Relaxed structures: I4/mmm La2BiO2(101) on Pm-3m K3AuO(110)

5 cells of La2BiO2(101) on 4 of K3AuO(110), with [1-5-1] along [1-12]; the film is strained by +2.2% and −0.2% in the plane and −1.0% along its normal. The learned potential PET-MAD placed the film on the substrate, for up to three pairs of terminations. DFT then relaxed up to 6 Å on each side of the interface, with the rest of the substrate held and the rest of the film rigid, and the same atoms of each slab alone.

The interface (24 Au, 15 Bi, 72 K, 30 La and 54 O atoms), relaxed in r2SCAN+rVV10:
195
Lattice="10.371 7.3334 0 -10.371 7.3334 0 0 0 46.08" pbc="T T F"
K -2.598 2.063 6.798
K 2.588 2.063 6.798
K -2.598 9.396 6.798
K 2.588 9.396 6.798
K -5.183 6.961 8.162
K 0.002 6.961 8.162
K 5.188 6.961 8.162
O -7.781 7.414 8.192
O -2.595 7.414 8.192
O 2.59 7.414 8.192
O 7.776 7.414 8.192
K 0.002 14.295 8.162
Au -0.004 3.418 8.436
Au -5.19 10.751 8.436
Au -0.004 10.751 8.436
Au 5.181 10.751 8.436
K -2.596 5.343 9.853
K 2.59 5.343 9.853
K -2.596 12.677 9.853
K 2.589 12.677 9.853
K -7.779 8.979 10.242
K -2.593 8.979 10.242
K 2.592 8.979 10.242
K 7.778 8.979 10.242
Au 0 0 11.868
K -5.185 3.667 11.868
O -2.593 3.667 11.868
K 0 3.667 11.868
O 2.593 3.667 11.868
K 5.185 3.667 11.868
Au -5.186 7.333 11.868
Au 0 7.333 11.868
Au 5.186 7.333 11.868
O -2.593 11 11.868
K 0 11 11.868
O 2.593 11 11.868
K -2.593 1.833 13.701
K 2.593 1.833 13.701
K -7.778 5.5 13.701
K -2.593 5.5 13.701
K 2.593 5.5 13.701
K 7.778 5.5 13.701
K -2.593 9.167 13.701
K 2.593 9.167 13.701
K 0 0 15.535
Au -5.185 3.667 15.535
Au 0 3.667 15.535
Au 5.185 3.667 15.535
O -7.778 7.333 15.535
K -5.186 7.333 15.535
O -2.593 7.333 15.535
K 0 7.333 15.535
O 2.593 7.333 15.535
K 5.186 7.333 15.535
O 7.778 7.333 15.535
Au 0 11 15.535
K -2.593 1.833 17.368
K 2.593 1.833 17.368
K -7.778 5.5 17.368
K -2.593 5.5 17.368
K 2.593 5.5 17.368
K 7.778 5.5 17.368
K -2.593 9.167 17.368
K 2.593 9.167 17.368
Au 0 0 19.202
K -5.185 3.667 19.202
O -2.593 3.667 19.202
K 0 3.667 19.202
O 2.593 3.667 19.202
K 5.185 3.667 19.202
Au -5.186 7.333 19.202
Au 0 7.333 19.202
Au 5.186 7.333 19.202
O -2.593 11 19.202
K 0 11 19.202
O 2.593 11 19.202
K -2.593 1.833 21.035
K 2.593 1.833 21.035
K -7.778 5.5 21.035
K -2.593 5.5 21.035
K 2.593 5.5 21.035
K 7.778 5.5 21.035
K -2.593 9.167 21.035
K 2.593 9.167 21.035
K 0.044 7.248 22.489
Au -5.318 3.78 22.57
K -5.123 7.344 22.658
O -2.511 7.24 22.919
O -7.781 7.325 22.863
O 2.611 7.342 22.933
Au -5 10.857 22.867
Au -0.092 10.881 22.855
K -0.04 0.383 22.968
O 7.768 7.356 23.025
K 5.196 7.737 22.979
Au 0.276 3.813 23.178
K -2.79 4.999 24.341
K 2.262 12.741 24.401
K 3.223 5.421 24.504
K -2.518 12.727 24.523
K -7.527 8.935 24.736
K -2.032 8.682 25.011
K 1.888 8.787 25.064
Au 0.159 5.807 25.249
K 7.786 8.943 25.509
Au -4.883 6.795 25.751
K 4.506 10.789 25.83
K -4.772 9.775 26.311
Au 4.751 7.806 26.442
Au -10.042 7.503 26.522
K -0.257 11.789 26.717
K 1.026 3.202 26.943
O -3.623 3.662 26.86
O 2.091 10.813 26.867
O -2.516 10.675 26.97
O 3.559 3.643 27.164
K 6.042 5.245 27.355
K -7.096 5.801 27.445
K -2.144 5.769 27.473
K 2.291 5.938 27.688
La -4.163 3.321 28.97
La 1.962 10.363 29.053
La -2.315 10.258 29.161
O -0.199 11.317 29.232
O 4.026 11.496 29.198
La 3.754 2.985 29.322
Bi -4.477 7.564 29.313
Bi -8.841 7.591 29.368
Bi 7.843 7.599 29.386
O -4.478 11.234 29.407
O 1.572 4.028 29.477
O -2.029 4.163 29.48
Bi -0.085 7.664 29.531
Bi 4.373 7.793 29.564
La -0.322 2.841 30.084
La -6.42 5.433 31.092
La -0.227 12.657 31.055
La 5.987 5.296 31.176
La -2.296 5.598 31.249
La 1.837 5.51 31.268
O -4.32 4.366 31.425
O -2.29 11.548 31.424
O 1.884 11.593 31.369
O 3.843 4.285 31.47
O -0.224 4.387 31.719
Bi -4.42 8.289 32.303
Bi -8.482 8.24 32.383
Bi 8.097 8.216 32.4
Bi -0.264 8.297 32.484
Bi 3.949 8.235 32.558
O -6.439 4.791 33.43
O -0.212 12.112 33.435
O 1.856 4.734 33.538
O 5.999 4.716 33.493
O -2.304 4.764 33.517
La -4.377 3.631 33.611
La 1.868 10.975 33.601
La 3.915 3.61 33.704
La -2.269 10.956 33.663
La -0.23 3.59 33.858
La -6.441 6.558 34.907
La -2.292 6.558 34.907
La 1.856 6.558 34.907
La 6.005 6.558 34.907
La -0.218 13.892 34.907
O -4.367 5.434 35.333
O -0.218 5.434 35.333
O 3.93 5.434 35.333
O -2.292 12.768 35.333
O 1.856 12.768 35.333
Bi -2.297 2.131 36.72
Bi 1.852 2.131 36.72
Bi -4.371 9.465 36.72
Bi -0.223 9.465 36.72
Bi 3.926 9.465 36.72
O -6.441 5.965 37.269
O -2.293 5.965 37.269
O 1.856 5.965 37.269
O 6.004 5.965 37.269
O -0.218 13.299 37.269
La -4.368 4.844 37.547
La -0.219 4.844 37.547
La 3.929 4.844 37.547
La -2.293 12.177 37.547
La 1.855 12.177 37.547
La -0.216 0.248 38.786
La -6.438 7.581 38.786
La -2.29 7.581 38.786
La 1.859 7.581 38.786
La 6.007 7.581 38.786
O -8.514 6.576 39.193
O -4.366 6.576 39.193
O -0.217 6.576 39.193
O 3.931 6.576 39.193
O 8.079 6.576 39.193

The strained slab of I4/mmm La2BiO2(101) alone (15 Bi, 30 La and 30 O atoms), relaxed in r2SCAN+rVV10:
75
Lattice="10.371 7.3334 0 -10.371 7.3334 0 0 0 23.04" pbc="T T F"
Bi -0.151 7.57 6.649
Bi -8.485 7.603 6.666
Bi -4.357 7.583 6.654
Bi 4.053 7.582 6.654
Bi 8.186 7.603 6.666
O -2.233 3.989 6.766
O 1.931 3.99 6.766
O -4.286 11.283 6.782
O -0.151 11.263 6.789
O 3.985 11.282 6.782
La -0.151 3.026 6.925
La 3.999 2.992 6.943
La 6.07 10.323 6.944
La -2.225 10.269 6.972
La 1.923 10.269 6.971
La -6.393 5.551 8.421
La -2.237 5.581 8.412
La 1.934 5.581 8.412
La 6.091 5.551 8.42
La -0.151 12.863 8.421
O -4.307 4.385 8.791
O -0.151 4.391 8.785
O 4.006 4.385 8.79
O -2.22 11.696 8.804
O 1.919 11.695 8.804
Bi -8.457 8.412 9.609
Bi -4.315 8.404 9.598
Bi -0.151 8.401 9.595
Bi 4.014 8.404 9.598
Bi 8.156 8.412 9.609
O -6.376 4.926 10.763
O -2.227 4.941 10.753
O 1.925 4.941 10.752
O 6.075 4.926 10.763
O -0.151 12.256 10.769
La -4.299 3.786 11.017
La -0.151 3.794 11.006
La 3.998 3.787 11.016
La -2.224 11.11 11.035
La 1.923 11.11 11.036
La -6.373 6.763 12.154
La -2.225 6.763 12.154
La 1.924 6.763 12.154
La 6.072 6.763 12.154
La -0.15 14.096 12.154
O -4.299 5.639 12.58
O -0.151 5.639 12.58
O 3.998 5.639 12.58
O -2.225 12.972 12.58
O 1.924 12.972 12.58
Bi -2.229 2.336 13.967
Bi 1.919 2.336 13.967
Bi -4.303 9.669 13.967
Bi -0.155 9.669 13.967
Bi 3.993 9.669 13.967
O -6.373 6.17 14.515
O -2.225 6.17 14.515
O 1.924 6.17 14.515
O 6.072 6.17 14.515
O -0.151 13.503 14.515
La -4.3 5.048 14.793
La -0.152 5.048 14.793
La 3.997 5.048 14.793
La -2.226 12.382 14.793
La 1.923 12.382 14.793
La -0.148 0.452 16.033
La -6.37 7.785 16.033
La -2.222 7.785 16.033
La 1.926 7.785 16.033
La 6.075 7.785 16.033
O -8.446 6.78 16.439
O -4.298 6.78 16.439
O -0.15 6.78 16.439
O 3.999 6.78 16.439
O 8.147 6.78 16.439

The interface (24 Au, 15 Bi, 72 K, 30 La and 54 O atoms), relaxed in r2SCAN+rVV10:
195
Lattice="10.371 7.3334 0 -10.371 7.3334 0 0 0 46.08" pbc="T T F"
K -2.598 2.063 6.767
K 2.588 2.063 6.767
K -2.598 9.396 6.767
K 2.588 9.396 6.767
K -5.183 6.961 8.131
K 0.002 6.961 8.131
K 5.188 6.961 8.131
K 0.002 14.295 8.131
O -7.781 7.414 8.161
O -2.595 7.414 8.161
O 2.59 7.414 8.161
O 7.776 7.414 8.161
Au -0.004 3.418 8.405
Au -5.19 10.751 8.405
Au -0.004 10.751 8.405
Au 5.181 10.751 8.405
K -2.596 5.343 9.822
K 2.59 5.343 9.822
K -2.596 12.677 9.822
K 2.589 12.677 9.822
K -7.779 8.979 10.211
K -2.593 8.979 10.211
K 2.592 8.979 10.211
K 7.778 8.979 10.211
Au 0 0 11.837
K -5.185 3.667 11.837
O -2.593 3.667 11.837
K 0 3.667 11.837
O 2.593 3.667 11.837
K 5.185 3.667 11.837
Au -5.186 7.333 11.837
Au 0 7.333 11.837
Au 5.186 7.333 11.837
O -2.593 11 11.837
K 0 11 11.837
O 2.593 11 11.837
K -2.593 1.833 13.67
K 2.593 1.833 13.67
K -7.778 5.5 13.67
K -2.593 5.5 13.67
K 2.593 5.5 13.67
K 7.778 5.5 13.67
K -2.593 9.167 13.67
K 2.593 9.167 13.67
K 0 0 15.504
Au -5.185 3.667 15.504
Au 0 3.667 15.504
Au 5.185 3.667 15.504
O -7.778 7.333 15.504
K -5.186 7.333 15.504
O -2.593 7.333 15.504
K 0 7.333 15.504
O 2.593 7.333 15.504
K 5.186 7.333 15.504
O 7.778 7.333 15.504
Au 0 11 15.504
K -2.593 1.833 17.337
K 2.593 1.833 17.337
K -7.778 5.5 17.337
K -2.593 5.5 17.337
K 2.593 5.5 17.337
K 7.778 5.5 17.337
K -2.593 9.167 17.337
K 2.593 9.167 17.337
Au 0 0 19.17
K -5.185 3.667 19.17
O -2.593 3.667 19.17
K 0 3.667 19.17
O 2.593 3.667 19.17
K 5.185 3.667 19.17
Au -5.186 7.333 19.17
Au 0 7.333 19.17
Au 5.186 7.333 19.17
O -2.593 11 19.17
K 0 11 19.17
O 2.593 11 19.17
K -2.593 1.833 21.004
K 2.593 1.833 21.004
K -7.778 5.5 21.004
K -2.593 5.5 21.004
K 2.593 5.5 21.004
K 7.778 5.5 21.004
K -2.593 9.167 21.004
K 2.593 9.167 21.004
K 0.005 14.623 22.619
K -5.186 7.36 22.69
K -0.014 7.381 22.705
O -7.778 7.328 22.843
K 5.19 7.028 22.852
O 2.602 7.34 22.916
O 7.778 7.294 22.915
O -2.605 7.4 22.885
Au -0.109 3.727 23.048
Au 5.111 3.678 23.016
Au -5.188 3.775 22.991
Au 0.102 11.042 23.123
K 2.588 1.935 24.313
K 7.556 9.223 24.418
K 2.768 9.195 24.511
K -2.681 9.303 24.494
K -7.637 5.701 24.8
K -2.687 5.735 24.774
K 2.332 5.667 24.799
K -2.222 13.068 24.902
Au -0.042 0.934 25.685
Au -0.073 7.815 25.997
Au -5.337 7.809 26.074
Au 5.307 7.178 26.33
K -4.981 3.821 26.688
K -0.374 4.039 26.663
K 4.069 3.554 26.923
K 0.74 10.959 26.874
O 3.064 11.979 27.439
O -2.708 4.843 27.468
O 1.932 4.842 27.574
K -8.667 6.89 27.986
K -2.731 7.396 28.016
K 2.477 7.34 28.059
K 8.248 7.627 28.069
O -0.578 12.927 28.083
O -0.598 2.804 29.26
O 5.538 10.232 29.274
O 3.695 3.039 29.443
O 1.301 10.248 29.379
La -2.71 4.022 29.516
O -2.837 10.467 29.488
La 3.409 11.419 29.538
La 1.492 4.103 29.601
La -0.71 11.706 29.852
La 5.611 4.267 30.014
La -0.589 1.386 31.147
La 5.526 8.749 31.102
La -6.797 8.791 31.188
La 1.336 8.83 31.194
O -2.71 2.38 31.341
La -2.708 8.922 31.265
O 1.487 2.46 31.386
O 3.463 9.815 31.38
O -4.79 9.996 31.548
O -0.677 9.924 31.552
Bi -4.448 5.986 31.936
Bi -0.937 5.981 31.918
Bi 3.215 6.013 32.004
Bi 1.701 13.328 32.042
Bi 7.612 6.024 32.186
O -0.623 2.105 33.335
O 5.564 9.429 33.323
O -6.854 9.46 33.39
O 1.422 9.477 33.409
O -2.734 9.521 33.461
La -2.725 3.172 33.619
La 1.441 3.215 33.68
La 3.5 10.552 33.665
La -4.801 10.633 33.843
La -0.636 10.63 33.795
La -6.868 7.635 34.929
La -2.72 7.635 34.929
La 1.428 7.635 34.929
La 5.577 7.635 34.929
La 9.725 7.635 34.929
O 1.429 1.418 35.203
O -4.793 8.751 35.203
O -0.645 8.751 35.203
O 3.503 8.751 35.203
O 7.652 8.751 35.203
Bi -4.792 4.842 36.406
Bi -0.644 4.842 36.406
Bi 3.505 4.842 36.406
Bi -2.718 12.176 36.406
Bi 1.43 12.175 36.406
O -0.644 0.891 37.178
O -6.866 8.224 37.178
O -2.718 8.224 37.178
O 1.43 8.224 37.178
O 5.579 8.224 37.178
La -2.721 2.041 37.539
La 1.427 2.041 37.539
La -4.795 9.374 37.539
La -0.647 9.374 37.539
La 3.501 9.374 37.539
La -6.868 6.781 38.997
La -2.72 6.781 38.997
La 1.428 6.781 38.997
La 5.577 6.781 38.997
La -0.646 14.114 38.997
O -8.942 7.768 39.169
O -4.794 7.768 39.169
O -0.646 7.768 39.169
O 3.503 7.768 39.169
O 7.651 7.768 39.169
Bi -4.801 4.049 39.307
Bi -0.653 4.049 39.307
Bi 3.495 4.049 39.307
Bi -2.727 11.383 39.307
Bi 1.421 11.383 39.307

The strained slab of I4/mmm La2BiO2(101) alone (15 Bi, 30 La and 30 O atoms), relaxed in r2SCAN+rVV10:
75
Lattice="10.371 7.3334 0 -10.371 7.3334 0 0 0 23.04" pbc="T T F"
O -0.651 3.263 6.661
O 3.499 3.288 6.668
O -2.725 10.635 6.671
O 1.421 10.623 6.669
O 5.572 10.597 6.661
La -2.726 4.266 7.077
La 1.421 4.277 7.088
La 5.571 4.298 7.103
La -0.651 11.633 7.104
La 3.499 11.613 7.09
La -0.649 1.506 8.307
La -6.868 8.849 8.302
La 5.57 8.84 8.307
La -2.725 8.86 8.299
La 1.418 8.851 8.302
O -2.725 2.618 8.565
O 1.425 2.619 8.562
O -4.798 9.966 8.569
O -0.652 9.967 8.569
O 3.495 9.954 8.563
Bi -4.78 6.095 9.201
Bi -0.667 6.094 9.201
Bi 3.481 6.095 9.219
Bi 7.643 6.095 9.232
Bi 1.438 13.428 9.221
O -0.65 2.154 10.491
O -6.873 9.49 10.491
O -2.725 9.486 10.492
O 1.423 9.491 10.492
O 5.57 9.488 10.491
La -2.725 3.264 10.931
La 1.426 3.268 10.931
La -4.798 10.602 10.938
La -0.652 10.602 10.939
La 3.494 10.602 10.932
La -6.875 7.627 12.05
La -2.726 7.627 12.05
La 1.422 7.627 12.05
La 5.571 7.627 12.05
La 9.719 7.627 12.05
O 1.423 1.409 12.324
O -4.8 8.743 12.324
O -0.651 8.743 12.324
O 3.497 8.743 12.324
O 7.646 8.743 12.324
Bi -4.798 4.834 13.527
Bi -0.65 4.834 13.527
Bi 3.498 4.834 13.527
Bi -2.724 12.167 13.527
Bi 1.424 12.167 13.527
O -0.65 0.883 14.298
O -6.873 8.216 14.298
O -2.724 8.216 14.298
O 1.424 8.216 14.298
O 5.572 8.216 14.298
La -2.727 2.033 14.66
La 1.421 2.033 14.66
La -4.801 9.366 14.66
La -0.653 9.366 14.66
La 3.495 9.366 14.66
La -6.875 6.773 16.118
La -2.726 6.773 16.118
La 1.422 6.773 16.118
La 5.571 6.773 16.118
La -0.652 14.106 16.118
O -8.949 7.759 16.289
O -4.8 7.759 16.289
O -0.652 7.759 16.289
O 3.497 7.759 16.289
O 7.645 7.759 16.289
Bi -4.808 4.041 16.428
Bi -0.659 4.041 16.428
Bi 3.489 4.041 16.428
Bi -2.733 11.374 16.428
Bi 1.415 11.374 16.428
